Relaxed structures from a DFT study of Al on C's site next to B on C's site in C (Fd-3m)

They can include metastable forms and reference structures, such as a clean host or a free molecule. Learned potentials proposed many of the starting structures, and made any amorphous part.

A periodic cell (AlBC254, charge +1, net moment 1 μB), relaxed in HSE06:
256
Lattice="-7.0907 7.0907 7.0907 7.0907 -7.0907 7.0907 7.0907 7.0907 -7.0907" pbc="T T T"
C 7.091 7.087 -7.081
C 6.202 6.2 -6.196
C 7.088 5.318 -5.314
C 5.318 7.09 -5.313
C 6.204 4.43 -4.429
C 4.433 6.205 -4.429
C 3.548 3.547 -3.544
C 7.091 3.544 -3.545
C 5.318 5.318 -3.544
C 3.547 7.094 -3.545
C 2.664 2.662 -2.656
C 6.205 2.658 -2.66
C 4.433 4.432 -2.658
C 7.978 4.43 -2.662
C 2.664 6.213 -2.658
C 6.204 6.204 -2.66
C 4.431 7.979 -2.66
C 3.548 1.774 -1.771
C 7.091 1.772 -1.774
C 10.622 1.753 -1.753
C 5.318 3.543 -1.775
C 8.868 3.541 -1.777
C 1.781 3.551 -1.767
C 3.546 5.32 -1.774
C 7.091 5.314 -1.777
C 5.317 7.09 -1.776
C 3.543 8.865 -1.777
C 2.665 0.889 -0.879
C 6.204 0.889 -0.888
C 9.732 0.882 -0.865
C 13.291 0.879 -0.868
C 0.912 2.67 -0.854
C 4.433 2.659 -0.886
C 7.978 2.656 -0.888
C 11.525 2.651 -0.881
C 2.664 4.436 -0.881
C 6.206 4.426 -0.892
C 0.888 6.212 -0.882
C 4.429 6.205 -0.891
C 2.651 7.98 -0.894
C 0.885 13.294 -0.88
C 3.547 0.005 0
C 7.088 0.003 0
C 10.631 -0.008 0.014
C 1.783 1.772 0.014
C 5.318 1.773 0
C 8.855 1.77 0.009
C 12.409 1.77 0.008
C 0.002 3.55 0.011
C 3.546 3.544 0.002
C 7.091 3.54 -0.004
C 1.771 5.319 0.002
C 5.31 5.306 -0.012
C -0.002 7.094 0.002
C 3.534 7.091 -0.012
C 7.096 7.084 -0.02
C 1.758 8.866 -0.014
C -0.003 10.632 0.003
C 2.656 -0.878 0.885
C 6.202 -0.878 0.882
C 9.746 -0.888 0.894
C 0.887 0.887 0.893
C 4.433 0.889 0.887
C 7.972 0.887 0.891
C 11.52 0.883 0.893
C -0.886 2.659 0.893
C 2.664 2.66 0.895
C 6.204 2.657 0.886
C 9.75 2.656 0.888
C 0.888 4.436 0.895
C 4.429 4.427 0.887
C 7.983 4.421 0.88
C -0.886 6.21 0.892
C 2.655 6.205 0.887
C 6.216 6.175 0.858
C 0.883 7.979 0.886
C 4.41 7.982 0.863
C -0.888 9.747 0.89
C 2.632 9.756 0.86
C 0.881 11.524 0.886
C 5.252 7.068 1.75
C 3.512 8.881 1.736
C 3.54 -1.759 1.765
C 7.091 -1.763 1.769
C 10.638 -1.773 1.778
C 1.771 0.003 1.775
C 5.318 0.004 1.772
C 8.862 0.002 1.776
C -0.001 1.772 1.777
C 3.547 1.773 1.776
C 7.088 1.773 1.775
C 10.636 1.772 1.775
C -1.773 3.545 1.775
C 1.771 3.542 1.777
C 5.317 3.542 1.772
C 8.866 3.541 1.773
C -0.002 5.32 1.776
C 3.534 5.306 1.774
C 7.096 5.298 1.766
C -1.773 7.093 1.775
C 1.769 7.091 1.773
C -0.002 8.863 1.774
C -1.773 10.631 1.779
C 1.764 10.641 1.768
C 8.004 6.175 2.647
C 9.756 -2.652 2.662
C 2.642 -2.638 2.655
C 6.2 -2.641 2.652
C 0.881 -0.882 2.66
C 4.43 -0.879 2.656
C 7.978 -0.88 2.66
C -0.888 0.887 2.661
C 2.659 0.888 2.66
C 6.203 0.888 2.66
C 9.749 0.887 2.661
C -2.659 2.658 2.66
C 0.884 2.657 2.661
C 4.431 2.658 2.661
C 7.977 2.657 2.659
C -0.888 4.432 2.66
C 2.651 4.424 2.662
C 6.203 4.425 2.66
C -2.658 6.205 2.659
C 0.883 6.204 2.662
C 4.41 6.181 2.664
C -0.887 7.978 2.66
C 2.654 7.979 2.661
C -2.658 9.748 2.663
C 0.885 9.75 2.658
Al 5.412 8.747 3.429
C 3.532 -3.526 3.526
C 7.115 -3.512 3.547
C 1.765 -1.764 3.543
C 5.318 -1.765 3.543
C 8.874 -1.758 3.545
C -0.003 0.002 3.545
C 3.545 0.002 3.545
C 7.09 0.004 3.545
C -1.774 1.773 3.545
C 1.772 1.772 3.546
C 5.317 1.773 3.546
C 8.863 1.773 3.545
C -3.544 3.544 3.545
C -0.005 3.542 3.546
C 3.543 3.541 3.547
C 7.09 3.542 3.546
C -1.773 5.319 3.545
C 1.758 5.304 3.548
C 5.316 5.308 3.549
C -3.544 7.091 3.546
C -0.002 7.092 3.545
C -1.773 8.864 3.546
C 1.772 8.863 3.545
C 8.873 5.306 3.553
C 3.512 7.053 3.563
C 7.11 7.065 3.613
C 4.435 -2.654 4.424
C 8.003 -2.627 4.443
C 2.66 -0.885 4.428
C 6.205 -0.88 4.432
C 0.886 0.886 4.43
C 4.431 0.887 4.431
C 7.975 0.889 4.43
C -0.889 2.659 4.43
C 2.658 2.657 4.432
C 6.201 2.657 4.432
C 9.748 2.659 4.43
C -2.66 4.434 4.429
C 0.878 4.426 4.432
C 4.427 4.424 4.437
C 7.975 4.426 4.435
C -4.428 6.206 4.433
C -0.888 6.208 4.429
C 2.632 6.178 4.438
C -2.658 7.98 4.43
C 0.885 7.976 4.433
C 2.665 9.743 4.425
C 6.199 6.177 4.459
C 6.351 -4.298 4.566
C 4.345 7.842 4.555
C 5.323 -3.533 5.33
C 3.548 -1.773 5.315
C 7.093 -1.761 5.322
C 1.775 0 5.314
C 5.318 0.002 5.318
C 8.861 0.004 5.315
C 0 1.773 5.315
C 3.547 1.773 5.317
C 7.086 1.773 5.315
C -1.774 3.548 5.313
C 1.77 3.543 5.317
C 5.316 3.541 5.321
C 8.861 3.544 5.316
C -3.545 5.321 5.315
C -0.003 5.321 5.314
C 3.539 5.304 5.328
C 7.09 5.303 5.332
C -5.308 7.091 5.331
C -1.773 7.097 5.313
C 1.764 7.086 5.323
C 7.115 -5.317 5.351
C 5.298 7.04 5.371
C 2.663 -2.664 6.2
C 6.212 -2.636 6.227
C 0.892 -0.893 6.194
C 4.434 -0.885 6.203
C -0.888 0.887 6.198
C 2.664 0.885 6.199
C 6.203 0.888 6.205
C -2.663 2.664 6.197
C 0.885 2.662 6.199
C 4.431 2.656 6.206
C 7.968 2.659 6.198
C -4.436 4.436 6.198
C -0.889 4.442 6.194
C 2.655 4.425 6.209
C 6.201 4.421 6.215
C -2.659 6.217 6.194
C 0.881 6.204 6.207
C 4.428 6.168 6.244
C 3.548 -3.548 7.09
C 1.777 -1.777 7.086
C 5.317 -1.764 7.099
C 3.549 0 7.088
C -1.775 1.776 7.081
C 1.782 1.78 7.079
C 5.317 1.772 7.092
C 3.546 3.542 7.094
C -3.552 3.555 7.077
C -0.001 3.559 7.076
C -5.32 5.319 7.092
C -1.776 5.34 7.071
C 1.771 5.319 7.092
C 5.315 5.298 7.113
C 0.913 0.874 7.947
C -0.892 2.686 7.95
C -2.663 4.471 7.941
C 4.434 -2.66 7.979
C 2.668 -0.893 7.971
C 4.433 0.886 7.977
C 2.662 2.66 7.978
C 0.885 4.437 7.976
C 4.432 4.421 7.99
C 0.019 1.84 8.838
C -1.793 3.598 8.813
C 3.549 -1.776 8.864
C 1.79 -0.006 8.857
C 3.547 1.773 8.864
C 1.783 3.558 8.863
B -0.562 0.566 9.429
C -2.746 2.782 9.615
C 2.664 -2.665 9.748
C 2.664 0.887 9.75
C 0.908 2.679 9.751
C 1.778 1.774 10.638
C 0.908 0.887 11.543

A periodic cell (AlBC254), relaxed in HSE06:
256
Lattice="-7.0907 7.0907 7.0907 7.0907 -7.0907 7.0907 7.0907 7.0907 -7.0907" pbc="T T T"
C 7.087 5.321 -5.319
C 5.317 7.091 -5.317
C 6.203 4.431 -4.432
C 4.433 6.205 -4.431
C 3.548 3.545 -3.545
C 7.088 3.545 -3.545
C 5.318 5.317 -3.546
C 3.551 7.095 -3.545
C 2.662 2.661 -2.658
C 4.433 4.429 -2.661
C 7.972 4.43 -2.657
C 2.67 6.213 -2.66
C 6.205 6.203 -2.661
C 4.435 7.978 -2.661
C 2.659 9.75 -2.66
C 9.726 2.654 -2.633
C 3.546 1.773 -1.773
C 7.086 1.771 -1.77
C 5.318 3.539 -1.777
C 8.851 3.544 -1.76
C 1.784 3.552 -1.768
C 3.549 5.317 -1.776
C 7.09 5.315 -1.776
C 1.775 7.094 -1.773
C 5.319 7.088 -1.776
C 3.545 8.863 -1.775
C 10.589 1.751 -1.727
C 2.658 0.889 -0.887
C 6.202 0.886 -0.885
C 9.716 0.884 -0.851
C 0.904 2.661 -0.868
C 4.432 2.657 -0.887
C 7.968 2.656 -0.877
C 2.665 4.432 -0.884
C 6.203 4.42 -0.895
C 0.89 6.211 -0.882
C 4.434 6.195 -0.895
C 2.66 7.975 -0.891
C 3.544 0.004 -0.003
C 7.087 0.001 0.003
C 10.629 -0.005 0.012
C 1.781 1.776 0.009
C 5.317 1.772 0.001
C 8.845 1.769 0.02
C 3.548 3.543 0.002
C 7.087 3.541 0.001
C 0.004 3.552 0.012
C 1.774 5.317 0.002
C 5.321 5.298 -0.018
C -0.001 7.094 0.003
C 3.546 7.078 -0.012
C 1.762 8.857 -0.01
C 2.654 -0.878 0.882
C 6.206 -0.882 0.888
C 9.748 -0.889 0.893
C 13.292 -0.885 0.886
C 0.885 0.889 0.886
C 4.431 0.887 0.887
C 7.968 0.887 0.898
C 11.52 0.886 0.89
C -0.886 2.661 0.89
C 2.664 2.658 0.892
C 6.202 2.657 0.889
C 9.746 2.657 0.893
C 0.888 4.432 0.893
C 4.433 4.425 0.884
C 7.979 4.425 0.886
C -0.888 6.213 0.898
C 2.659 6.199 0.886
C 6.206 6.169 0.853
C 0.881 7.975 0.888
C 4.436 7.951 0.863
C -0.888 9.75 0.887
C 2.634 9.757 0.862
C 0.878 11.527 0.882
C 5.339 7.045 1.726
C 3.541 -1.758 1.769
C 7.102 -1.761 1.774
C 10.638 -1.774 1.776
C 1.769 0.004 1.772
C 5.318 0.002 1.773
C 8.864 0.003 1.777
C -0.001 1.773 1.774
C 3.547 1.773 1.775
C 7.085 1.772 1.779
C 10.636 1.773 1.776
C -1.773 3.545 1.776
C 1.774 3.543 1.776
C 5.317 3.543 1.773
C 8.864 3.543 1.775
C -0.004 5.317 1.777
C 3.544 5.312 1.772
C 7.095 5.306 1.766
C -1.773 7.095 1.779
C 1.76 7.078 1.774
C 3.525 8.796 1.753
C -0.003 8.863 1.773
C -1.773 10.633 1.775
C 1.757 10.64 1.769
C 9.755 -2.656 2.661
C 2.634 -2.634 2.652
C 6.229 -2.636 2.664
C 0.881 -0.882 2.658
C 4.433 -0.882 2.661
C 7.986 -0.877 2.662
C -0.887 0.887 2.659
C 2.659 0.887 2.659
C 6.203 0.888 2.663
C 9.752 0.889 2.661
C -2.658 2.658 2.66
C 0.885 2.657 2.66
C 4.432 2.658 2.66
C 7.976 2.659 2.661
C -0.889 4.429 2.661
C 2.656 4.425 2.661
C 6.204 4.428 2.658
C -2.659 6.205 2.661
C 0.877 6.195 2.662
C 4.43 6.194 2.658
C -0.889 7.978 2.663
C 2.635 7.951 2.664
C -2.658 9.748 2.66
C 0.881 9.748 2.661
C 5.321 -1.766 3.549
C 8.883 -1.755 3.549
C -0.002 0.001 3.545
C 3.545 0.002 3.546
C 7.093 0.004 3.547
C -1.772 1.772 3.545
C 1.773 1.772 3.545
C 5.318 1.773 3.546
C 8.864 1.773 3.546
C -3.543 3.543 3.545
C -0.005 3.539 3.546
C 3.545 3.543 3.545
C 7.09 3.545 3.545
C -1.774 5.317 3.546
C 1.754 5.298 3.549
C 5.316 5.314 3.544
C -3.545 7.091 3.545
C -0.004 7.088 3.547
C -1.773 8.863 3.546
C 1.765 8.86 3.549
C 3.525 -3.525 3.613
C 7.136 -3.499 3.567
C 1.762 -1.763 3.552
C 3.499 7.045 3.567
C 8.012 -2.626 4.434
C 2.66 -0.882 4.434
C 6.208 -0.88 4.436
C 0.887 0.886 4.43
C 4.435 0.888 4.431
C 7.978 0.889 4.433
C -0.888 2.656 4.43
C 2.661 2.657 4.429
C 6.204 2.659 4.432
C -2.66 4.431 4.431
C 0.877 4.42 4.431
C 4.43 4.428 4.432
C 7.975 4.432 4.429
C -0.889 6.203 4.433
C 2.625 6.169 4.434
C 6.196 6.208 4.424
C -2.66 7.977 4.432
C 0.879 7.972 4.436
C -0.889 9.746 4.431
C 6.31 -4.282 4.538
C 4.436 -2.636 4.457
C 4.281 7.871 4.538
C 7.107 -5.295 5.335
C 3.546 -1.761 5.33
C 7.098 -1.759 5.326
C 1.775 0.001 5.315
C 5.319 0.004 5.321
C 0.002 1.771 5.314
C 3.551 1.772 5.313
C 7.089 1.773 5.317
C -1.773 3.545 5.316
C 1.773 3.541 5.315
C 5.317 3.545 5.318
C 8.86 3.546 5.315
C -3.547 5.321 5.315
C -0.004 5.315 5.318
C 3.538 5.306 5.323
C 7.086 5.322 5.314
C -1.774 7.092 5.317
C 1.759 7.082 5.326
C 5.294 7.074 5.335
C 5.339 -3.499 5.364
C 6.196 -6.197 6.201
C 4.43 -4.431 6.215
C 2.659 -2.659 6.21
C 6.206 -2.626 6.24
C 0.89 -0.891 6.198
C 4.434 -0.877 6.214
C -0.882 0.882 6.198
C 2.67 0.887 6.196
C 6.205 0.889 6.206
C -2.658 2.657 6.2
C 0.895 2.656 6.196
C 4.433 2.659 6.204
C 7.972 2.66 6.2
C -4.437 4.437 6.196
C -0.885 4.43 6.2
C 2.658 4.425 6.207
C 6.201 4.432 6.203
C -2.661 6.209 6.2
C 0.879 6.2 6.209
C 4.429 6.186 6.223
C 7.086 -7.086 7.087
C 5.316 -5.316 7.094
C 3.544 -3.545 7.097
C 1.774 -1.775 7.092
C 5.321 -1.755 7.111
C 0.008 -0.008 7.077
C 3.549 0.003 7.092
C -1.77 1.769 7.084
C 1.792 1.769 7.073
C 5.318 1.773 7.091
C -3.55 3.549 7.076
C 0.012 3.544 7.079
C 3.547 3.543 7.092
C 7.087 3.546 7.088
C -5.323 5.322 7.087
C -1.767 5.328 7.081
C 1.773 5.316 7.093
C 5.314 5.309 7.1
C 0.921 0.884 7.944
C 4.433 -2.656 7.983
C 2.665 -0.889 7.976
C 4.433 0.889 7.98
C -0.861 2.654 7.954
C 2.665 2.658 7.974
C 0.891 4.432 7.977
C 4.433 4.426 7.982
C -2.667 4.457 7.952
C 0.045 1.751 8.817
C -1.706 3.566 8.843
C 3.548 -1.774 8.866
C 1.784 -0.005 8.857
C 3.548 1.773 8.864
C 1.778 3.546 8.863
B -2.954 2.953 9.455
C -0.781 0.78 9.6
C 0.905 -0.905 9.747
C 2.662 0.886 9.748
C 0.897 2.66 9.749
C 2.664 -2.664 9.751
C 1.781 -1.782 10.633
C 0.016 -0.017 10.613
Al -1.835 1.835 10.574
C 1.776 1.774 10.634
C 2.658 -0.885 11.52
C 0.882 0.894 11.515
C 1.769 0.004 12.404
C 0.881 -0.881 13.29

A periodic cell (AlBC254, charge -1, net moment 1 μB), relaxed in HSE06:
256
Lattice="-7.0907 7.0907 7.0907 7.0907 -7.0907 7.0907 7.0907 7.0907 -7.0907" pbc="T T T"
C 6.202 6.203 -6.202
C 7.087 5.32 -5.318
C 5.317 7.091 -5.317
C 6.203 4.431 -4.431
C 4.433 6.205 -4.431
C 3.547 3.545 -3.545
C 7.088 3.545 -3.545
C 5.318 5.318 -3.546
C 3.55 7.096 -3.544
C 2.662 2.661 -2.658
C 4.433 4.43 -2.661
C 7.971 4.433 -2.658
C 2.669 6.213 -2.66
C 6.203 6.205 -2.661
C 4.433 7.979 -2.66
C 2.659 9.75 -2.659
C 9.73 2.661 -2.641
C 3.546 1.773 -1.773
C 7.087 1.772 -1.771
C 5.318 3.54 -1.777
C 8.851 3.544 -1.763
C 1.784 3.552 -1.767
C 3.549 5.318 -1.776
C 7.089 5.316 -1.776
C 1.775 7.094 -1.774
C 5.318 7.089 -1.776
C 3.545 8.864 -1.774
C 10.593 1.753 -1.732
C 2.66 0.888 -0.885
C 6.202 0.887 -0.886
C 9.718 0.887 -0.853
C 0.911 2.659 -0.861
C 4.432 2.658 -0.887
C 7.968 2.658 -0.878
C 2.665 4.433 -0.884
C 6.202 4.422 -0.895
C 0.889 6.211 -0.883
C 4.433 6.197 -0.895
C 2.657 7.976 -0.892
C 3.545 0.003 -0.002
C 7.087 0.002 0.003
C 10.629 -0.005 0.012
C 1.785 1.776 0.014
C 5.317 1.772 0.001
C 8.845 1.77 0.019
C 3.548 3.544 0.002
C 7.087 3.541 0.001
C 0.005 3.552 0.012
C 1.774 5.318 0.002
C 5.32 5.3 -0.017
C -0.002 7.094 0.003
C 3.547 7.081 -0.011
C 1.755 8.863 -0.017
C 2.657 -0.882 0.885
C 6.205 -0.881 0.885
C 9.748 -0.888 0.893
C 0.887 0.888 0.888
C 4.431 0.887 0.887
C 7.968 0.888 0.897
C 11.52 0.885 0.89
C -0.886 2.661 0.89
C 2.666 2.658 0.894
C 6.201 2.658 0.889
C 9.747 2.658 0.892
C 0.888 4.433 0.893
C 4.432 4.427 0.884
C 7.979 4.426 0.885
C -0.889 6.213 0.897
C 2.658 6.201 0.886
C 6.203 6.172 0.855
C 0.88 7.976 0.885
C 4.429 7.959 0.868
C -0.888 9.75 0.887
C 2.631 9.739 0.86
C 0.882 11.524 0.885
C 5.337 7.05 1.73
C 3.5 8.821 1.729
C 3.543 -1.764 1.771
C 7.1 -1.761 1.775
C 10.637 -1.775 1.776
C 1.77 0.003 1.773
C 5.317 0.002 1.773
C 8.863 0.004 1.777
C -0.001 1.773 1.774
C 3.548 1.773 1.776
C 7.085 1.772 1.778
C 10.636 1.773 1.775
C -1.773 3.545 1.775
C 1.774 3.544 1.776
C 5.317 3.543 1.773
C 8.865 3.542 1.775
C -0.004 5.318 1.777
C 3.545 5.314 1.773
C 7.095 5.306 1.767
C -1.773 7.096 1.778
C 1.761 7.081 1.775
C -0.002 8.864 1.773
C -1.774 10.633 1.776
C 1.764 10.638 1.771
C 9.754 -2.657 2.661
C 2.631 -2.632 2.67
C 6.222 -2.64 2.657
C 0.877 -0.877 2.66
C 4.432 -0.883 2.66
C 7.984 -0.878 2.661
C -0.889 0.888 2.66
C 2.659 0.887 2.66
C 6.202 0.888 2.662
C 9.751 0.889 2.661
C -2.658 2.658 2.661
C 0.885 2.658 2.66
C 4.432 2.658 2.661
C 7.976 2.658 2.661
C -0.889 4.43 2.661
C 2.656 4.427 2.661
C 6.205 4.428 2.658
C -2.659 6.205 2.661
C 0.877 6.197 2.661
C 4.431 6.196 2.659
C -0.888 7.979 2.662
C 2.64 7.959 2.657
C -2.658 9.749 2.661
C 0.883 9.749 2.66
C 1.755 -1.755 3.546
C 5.319 -1.768 3.547
C 8.881 -1.755 3.549
C -0.005 0.005 3.544
C 3.545 0.002 3.545
C 7.091 0.003 3.547
C -1.773 1.773 3.546
C 1.773 1.772 3.545
C 5.317 1.773 3.546
C 8.863 1.774 3.546
C -3.542 3.542 3.545
C -0.005 3.54 3.546
C 3.545 3.543 3.545
C 7.09 3.544 3.545
C -1.774 5.318 3.546
C 1.754 5.3 3.549
C 5.316 5.315 3.544
C -3.545 7.091 3.545
C -0.004 7.089 3.547
C -1.773 8.864 3.546
C 1.768 8.862 3.547
C 3.5 -3.501 3.588
C 7.13 -3.503 3.565
C 3.502 7.05 3.565
C 4.429 -2.64 4.45
C 8.009 -2.627 4.431
C 2.657 -0.881 4.433
C 6.206 -0.881 4.434
C 0.886 0.887 4.43
C 4.433 0.888 4.43
C 7.976 0.888 4.431
C -0.888 2.657 4.431
C 2.661 2.658 4.43
C 6.202 2.659 4.43
C -2.659 4.431 4.431
C 0.877 4.422 4.43
C 4.43 4.428 4.433
C 7.978 4.43 4.43
C -4.431 6.203 4.43
C -0.889 6.205 4.431
C 2.627 6.172 4.431
C 6.2 6.202 4.428
C -2.659 7.979 4.43
C 0.881 7.975 4.434
C -0.888 9.748 4.43
C 6.327 -4.287 4.555
C 4.286 7.854 4.555
C 7.117 -5.294 5.346
C 3.547 -1.761 5.328
C 7.097 -1.76 5.325
C 1.775 0.002 5.315
C 5.318 0.003 5.32
C 0.001 1.772 5.315
C 3.55 1.772 5.314
C 7.086 1.774 5.314
C -1.773 3.545 5.317
C 1.773 3.541 5.315
C 5.317 3.544 5.318
C 8.86 3.545 5.316
C -3.546 5.32 5.316
C -0.004 5.315 5.317
C 3.539 5.306 5.323
C 7.088 5.319 5.316
C -1.775 7.095 5.314
C 1.759 7.084 5.325
C 5.294 7.064 5.346
C 5.337 -3.503 5.359
C 6.2 -6.2 6.207
C 4.431 -4.431 6.213
C 2.658 -2.659 6.208
C 6.203 -2.627 6.237
C 0.889 -0.889 6.198
C 4.432 -0.878 6.212
C -0.885 0.884 6.2
C 2.669 0.888 6.196
C 6.203 0.888 6.205
C -2.659 2.659 6.202
C 0.894 2.658 6.196
C 4.433 2.658 6.204
C 7.967 2.658 6.195
C -4.434 4.433 6.201
C -0.886 4.433 6.199
C 2.657 4.425 6.207
C 6.202 4.43 6.206
C -2.659 6.214 6.195
C 0.879 6.201 6.208
C 4.431 6.179 6.23
C 7.088 -7.088 7.09
C 5.316 -5.317 7.095
C 3.545 -3.545 7.095
C 1.774 -1.774 7.091
C 5.32 -1.755 7.11
C 0.006 -0.007 7.078
C 3.549 0.004 7.092
C -1.772 1.771 7.087
C 1.791 1.77 7.073
C 5.318 1.773 7.091
C -3.548 3.547 7.083
C 0.009 3.544 7.08
C 3.546 3.542 7.093
C 7.087 3.545 7.089
C -5.32 5.32 7.089
C -1.773 5.336 7.074
C 1.772 5.316 7.093
C 5.314 5.305 7.104
C 0.919 0.887 7.946
C 4.432 -2.657 7.982
C 2.665 -0.888 7.976
C 4.432 0.889 7.979
C -0.869 2.661 7.959
C 2.663 2.658 7.975
C 0.889 4.432 7.977
C 4.433 4.424 7.985
C -2.649 4.459 7.95
C 0.04 1.753 8.821
C -1.731 3.59 8.819
C 3.548 -1.775 8.865
C 1.784 -0.005 8.857
C 3.547 1.773 8.864
C 1.776 3.545 8.864
B -2.861 2.861 9.548
C -0.763 0.763 9.605
C 0.911 -0.912 9.75
C 2.662 0.885 9.749
C 0.894 2.659 9.75
C 2.666 -2.666 9.751
C 1.785 -1.786 10.633
C 0.027 -0.027 10.613
Al -1.792 1.791 10.618
C 1.776 1.774 10.635
C 0.888 0.891 11.519
C 1.771 0.002 12.407
C 0.883 -0.884 13.293
